Relaxed surfaces of HfTiRu2 (Fm-3m)

Miller indices refer to the conventional cell with roughly a = 6.3 Å. A slab's termination, or an adsorbate's site, needn't be the most stable one. Unless it was free, the lattice is the bulk crystal's, which may come from another functional.

A (110) slab (4 Hf, 8 Ru and 4 Ti atoms), relaxed in r2SCAN:
16
Lattice="4.4586 0 0 0 6.3054 0 0 0 21.6879" pbc="T T F"
Hf 0 0 7.414
Ru 2.229 1.594 7.645
Ti 0 3.153 7.605
Ru 2.229 4.711 7.645
Ti 2.229 0 9.624
Ru 0 1.562 9.711
Ru 0 4.744 9.711
Hf 2.229 3.153 9.769
Hf 0 0 11.918
Ru 2.229 1.591 11.977
Ru 2.229 4.714 11.977
Ti 0 3.153 12.064
Ru 0 1.558 14.043
Ru 0 4.747 14.043
Ti 2.229 0 14.083
Hf 2.229 3.153 14.274

A (110) slab with F added as an adsorbate (1 F, 8 Hf, 16 Ru and 8 Ti atoms), relaxed in r2SCAN with the first 16 atoms held:
33
Lattice="4.4586 6.3054 0 -4.4586 6.3054 0 0 0 21.6879" pbc="T T F"
Hf 0 0 6.164
Hf 0 6.305 6.164
Ti 0 3.153 6.355
Ru -2.229 4.711 6.395
Ru 2.229 4.711 6.395
Ru -2.229 7.9 6.395
Ru 2.229 7.9 6.395
Ti 0 9.458 6.355
Ti -2.229 6.305 8.374
Ti 2.229 6.305 8.374
Ru 0 1.562 8.461
Hf -2.229 3.153 8.519
Hf 2.229 3.153 8.519
Ru 0 4.744 8.461
Ru 0 7.867 8.461
Ru 0 11.049 8.461
Ru -2.229 4.723 10.719
Ru 2.229 4.712 10.718
Hf -4.455 6.306 10.667
Hf -0.003 6.306 10.667
Ru 2.229 7.896 10.708
Ti -0.007 3.161 10.801
Ru -2.229 7.898 10.762
Ti 0.007 9.466 10.801
Ru -0.149 1.55 12.781
Ru -0.01 4.737 12.775
Ru 0.149 7.856 12.781
Ru 0.01 11.042 12.775
Ti -2.229 6.254 12.898
Ti 2.229 6.311 12.863
Hf 2.229 3.176 13.032
Hf -2.229 3.154 13.059
F -2.229 7.745 14.289

A (110) slab with F added as an adsorbate (1 F, 8 Hf, 16 Ru and 8 Ti atoms), relaxed in r2SCAN with the first 16 atoms held:
33
Lattice="4.4586 6.3054 0 -4.4586 6.3054 0 0 0 21.6879" pbc="T T F"
Hf 0 0 6.164
Hf 0 6.305 6.164
Ti 0 3.153 6.355
Ru -2.229 4.711 6.395
Ru 2.229 4.711 6.395
Ru -2.229 7.9 6.395
Ru 2.229 7.9 6.395
Ti 0 9.458 6.355
Ti -2.229 6.305 8.374
Ti 2.229 6.305 8.374
Ru 0 1.562 8.461
Hf -2.229 3.153 8.519
Hf 2.229 3.153 8.519
Ru 0 4.744 8.461
Ru 0 7.867 8.461
Ru 0 11.049 8.461
Hf 0 0 10.654
Ru -2.229 4.716 10.722
Ru 2.229 4.717 10.72
Hf 0 6.305 10.654
Ru -2.229 7.893 10.72
Ru 2.229 7.895 10.722
Ti 0.036 3.153 10.831
Ti -0.036 9.458 10.831
Ru -0.032 1.559 12.779
Ru -0.032 4.746 12.779
Ti -2.229 6.303 12.782
Ti 2.229 6.308 12.782
Ru 0.032 7.865 12.779
Ru 0.032 11.052 12.779
Hf -2.229 3.153 13.027
Hf 2.229 3.153 13.325
F 2.229 3.153 15.228
